Relaxed surfaces of TiMn2Sn (Fm-3m)

Miller indices refer to the conventional cell with roughly a = 6.2 Å. A slab's termination, or an adsorbate's site, needn't be the most stable one. Unless it was free, the lattice is the bulk crystal's, which may come from another functional.

A (100) slab (8 Mn, 4 Sn and 4 Ti atoms, net moment 22.5 μB), relaxed in r2SCAN with the first 8 atoms held:
16
Lattice="4.5116 0 0 0 4.5116 0 0 0 25.8656" pbc="T T F"
Sn 0 0 10.54
Ti 2.256 2.256 10.54
Mn 2.256 0 12.135
Mn 0 2.256 12.135
Ti 0 0 13.73
Sn 2.256 2.256 13.73
Mn 2.256 0 15.325
Mn 0 2.256 15.325
Ti 0 0 7.346
Sn 2.256 2.256 7.284
Mn 2.256 0 8.891
Mn 0 2.256 8.891
Sn 0 0 16.922
Ti 2.256 2.256 16.948
Mn 2.256 0 18.585
Mn 0 2.256 18.585

A (110) slab (10 Mn, 5 Sn and 5 Ti atoms, net moment 27.6 μB), relaxed in r2SCAN:
20
Lattice="4.5116 0 0 0 6.3804 0 0 0 23.7232" pbc="T T F"
Sn 0 0 7.298
Mn 2.256 1.64 7.362
Ti 0 3.19 7.382
Mn 2.256 4.74 7.362
Ti 2.256 0 9.586
Mn 0 1.624 9.582
Mn 0 4.756 9.582
Sn 2.256 3.19 9.67
Sn 0 0 11.862
Mn 2.256 1.558 11.862
Ti 0 3.19 11.862
Mn 2.256 4.823 11.862
Ti 2.256 0 14.137
Mn 0 1.624 14.141
Sn 2.256 3.19 14.053
Mn 0 4.756 14.141
Ti 0 3.19 16.342
Sn 0 0 16.425
Mn 2.256 1.64 16.361
Mn 2.256 4.74 16.361

A (311) slab (24 Mn, 12 Sn and 12 Ti atoms, net moment 66.8 μB), relaxed in r2SCAN:
48
Lattice="4.5116 0 0 0 14.9633 0 0 0 26.2425" pbc="T T F"
Sn 0 0.304 7.368
Mn 2.256 7.49 7.526
Mn 0 12.521 7.883
Ti 2.256 2.161 8.372
Ti 0 9.44 8.356
Mn 2.256 14.307 8.685
Mn 0 6.923 8.905
Sn 2.256 11.46 9.101
Sn 0 4.136 9.236
Mn 0 1.475 9.836
Mn 2.256 8.751 9.765
Ti 2.256 6.043 10.074
Ti 0 13.647 10.216
Mn 2.256 3.353 10.725
Mn 0 10.926 10.654
Sn 2.256 0.653 11.19
Sn 0 8.251 11.277
Mn 0 5.5 11.649
Mn 2.256 12.879 11.571
Ti 0 2.757 12.213
Ti 2.256 10.209 12.168
Mn 0 0.033 12.642
Mn 2.256 7.431 12.572
Sn 2.256 4.747 13.144
Sn 0 12.257 13.099
Mn 2.256 2.008 13.601
Mn 0 9.572 13.67
Ti 2.256 14.246 14.03
Ti 0 6.795 14.075
Mn 2.256 11.504 14.593
Mn 0 4.125 14.671
Sn 2.256 8.752 14.965
Sn 0 1.387 15.052
Mn 0 13.651 15.517
Mn 2.256 6.078 15.588
Ti 2.256 3.357 16.026
Ti 0 10.96 16.168
Mn 2.256 0.565 16.406
Mn 0 8.252 16.477
Sn 2.256 12.868 17.006
Sn 0 5.544 17.142
Mn 2.256 10.081 17.337
Mn 0 2.697 17.557
Ti 2.256 7.564 17.886
Ti 0 14.843 17.871
Mn 2.256 4.482 18.36
Mn 0 9.514 18.716
Sn 2.256 1.736 18.874

A (310) slab (22 Mn, 11 Sn and 11 Ti atoms, net moment 62.4 μB), relaxed in r2SCAN with the first 16 atoms held:
44
Lattice="6.3804 0 0 0 10.0882 0 0 0 25.7971" pbc="T T F"
Mn 1.595 1.009 11.385
Mn 4.785 1.009 11.385
Sn 0 6.053 11.385
Ti 3.19 6.053 11.385
Mn 1.595 4.035 12.394
Mn 4.785 4.035 12.394
Ti 0 9.079 12.394
Sn 3.19 9.079 12.394
Sn 0 2.018 13.403
Ti 3.19 2.018 13.403
Mn 1.595 7.062 13.403
Mn 4.785 7.062 13.403
Mn 1.595 0 14.412
Mn 4.785 0 14.412
Ti 0 5.044 14.412
Sn 3.19 5.044 14.412
Sn 0 4.19 7.303
Ti 3.19 4.385 7.387
Mn 1.674 2.149 8.263
Mn 4.707 2.149 8.263
Ti 0 7.056 8.344
Sn 3.19 7.141 8.345
Sn 0 0.036 9.291
Ti 3.19 10.018 9.283
Mn 1.619 5.084 9.378
Mn 4.762 5.084 9.378
Ti 0 3.035 10.345
Sn 3.19 3.048 10.42
Mn 1.554 8.082 10.36
Mn 4.826 8.082 10.36
Mn 1.608 3.048 15.439
Mn 4.772 3.048 15.439
Sn 0 8.035 15.421
Ti 3.19 8.109 15.429
Ti 0 0.978 16.394
Sn 3.19 0.996 16.389
Mn 1.713 6.114 16.561
Mn 4.668 6.114 16.561
Ti 3.19 3.903 17.447
Sn 0 4.07 17.524
Mn 1.582 9.073 17.474
Mn 4.799 9.073 17.474
Mn 1.511 1.863 18.404
Mn 4.869 1.863 18.404
